Relaxed crystal structures

Ba2ErInSe3S2 (Cmc21), relaxed in PBE:
{"group": "Cmc2_1", "cell": {"a": 4.206, "b": 18.975, "c": 13.165}, "sites": [["Ba", "4a", 0, 0.1206, 0], ["Ba", "4a", 0, 0.1355, 0.3601], ["Er", "4a", 0, 0.2127, 0.6517], ["In", "4a", 0, 0.4443, 0.2378], ["Se", "4a", 0, 0.0518, 0.6184], ["S", "4a", 0, 0.2896, 0.0216], ["Se", "4a", 0, 0.3107, 0.3064], ["S", "4a", 0, 0.3491, 0.675], ["Se", "4a", 0, 0.4947, 0.9093]]}

Ba2Er2Se3S2 (Cmc21), relaxed in PBE:
{"group": "Cmc2_1", "cell": {"a": 4.314, "b": 17.61, "c": 13.91}, "sites": [["Ba", "4a", 0, 0.107, 0], ["Ba", "4a", 0, 0.1471, 0.3867], ["Er", "4a", 0, 0.219, 0.6623], ["Er", "4a", 0, 0.4758, 0.2253], ["Se", "4a", 0, 0.059, 0.6181], ["S", "4a", 0, 0.2775, 0.0368], ["Se", "4a", 0, 0.3186, 0.2977], ["S", "4a", 0, 0.3715, 0.6854], ["Se", "4a", 0, 0.488, 0.9125]]}

BaSrEr2Se3S2 (Cmc21), relaxed in PBE:
{"group": "Cmc2_1", "cell": {"a": 4.146, "b": 14.139, "c": 17.312}, "sites": [["Ba", "4a", 0, 0.5284, 0.244], ["Sr", "4a", 0, -0.0008, 0.0016], ["Er", "4a", 0, 0.2742, 0.1127], ["Er", "4a", 0, 0.2707, 0.3876], ["S", "4a", 0, 0.191, 0.2497], ["S", "4a", 0, 0.8925, 0.1432], ["Se", "4a", 0, 0.8975, 0.3512], ["Se", "4a", 0, 0.3505, 0.9482], ["Se", "4a", 0, 0.3517, 0.554]]}

BaSrEr2Se4S (Cmcm), relaxed in PBE:
{"group": "Cmcm", "cell": {"a": 4.186, "b": 14.247, "c": 17.429}, "sites": [["Ba", "4c", 0, 0.4689, 0.25], ["Sr", "4a", 0, 0, 0], ["Er", "8f", 0, 0.2696, 0.612], ["Se", "8f", 0, 0.1051, 0.1473], ["Se", "8f", 0, 0.3512, 0.0523], ["S", "4c", 0, 0.8088, 0.25]]}

BaSrSm2Se4S (Cmc21), relaxed in PBE:
{"group": "Cmc2_1", "cell": {"a": 4.242, "b": 14.354, "c": 18.007}, "sites": [["Ba", "4a", 0, 0.5168, 0.243], ["Sr", "4a", 0, -0.0011, 0.0014], ["Sm", "4a", 0, 0.2734, 0.1085], ["Sm", "4a", 0, 0.2708, 0.3917], ["Se", "4a", 0, 0.1844, 0.2496], ["S", "4a", 0, 0.8948, 0.1408], ["Se", "4a", 0, 0.9, 0.3532], ["Se", "4a", 0, 0.3536, 0.951], ["Se", "4a", 0, 0.3554, 0.5508]]}

BaCaDy2Se4S (Cmc21), relaxed in PBE:
{"group": "Cmc2_1", "cell": {"a": 4.151, "b": 13.854, "c": 17.698}, "sites": [["Ba", "4a", 0, 0.5197, 0.243], ["Ca", "4a", 0, -0.0019, 0.0021], ["Dy", "4a", 0, 0.2746, 0.1058], ["Dy", "4a", 0, 0.2728, 0.3945], ["Se", "4a", 0, 0.1953, 0.2498], ["S", "4a", 0, 0.8975, 0.137], ["Se", "4a", 0, 0.9042, 0.3584], ["Se", "4a", 0, 0.3568, 0.9505], ["Se", "4a", 0, 0.3591, 0.5515]]}

BaCaDy2Se4S (Cmcm), relaxed in PBE:
{"group": "Cmcm", "cell": {"a": 4.185, "b": 13.962, "c": 17.364}, "sites": [["Ba", "4c", 0, 0.4668, 0.25], ["Ca", "4a", 0, 0, 0], ["Dy", "8f", 0, 0.2709, 0.6093], ["Se", "8f", 0, 0.0988, 0.1434], ["Se", "8f", 0, 0.3578, 0.052], ["S", "4c", 0, 0.8046, 0.25]]}

BaSrEr2Se3S2 (Cmc21), relaxed in PBE:
{"group": "Cmc2_1", "cell": {"a": 4.178, "b": 13.661, "c": 18.022}, "sites": [["Ba", "4a", 0, 0.5277, 0.244], ["Er", "4a", 0, -0.0067, 0.0086], ["Er", "4a", 0, 0.2692, 0.1148], ["Sr", "4a", 0, 0.2753, 0.3913], ["S", "4a", 0, 0.192, 0.2443], ["S", "4a", 0, 0.8938, 0.1401], ["Se", "4a", 0, 0.9312, 0.3663], ["Se", "4a", 0, 0.362, 0.9678], ["Se", "4a", 0, 0.3716, 0.5601]]}
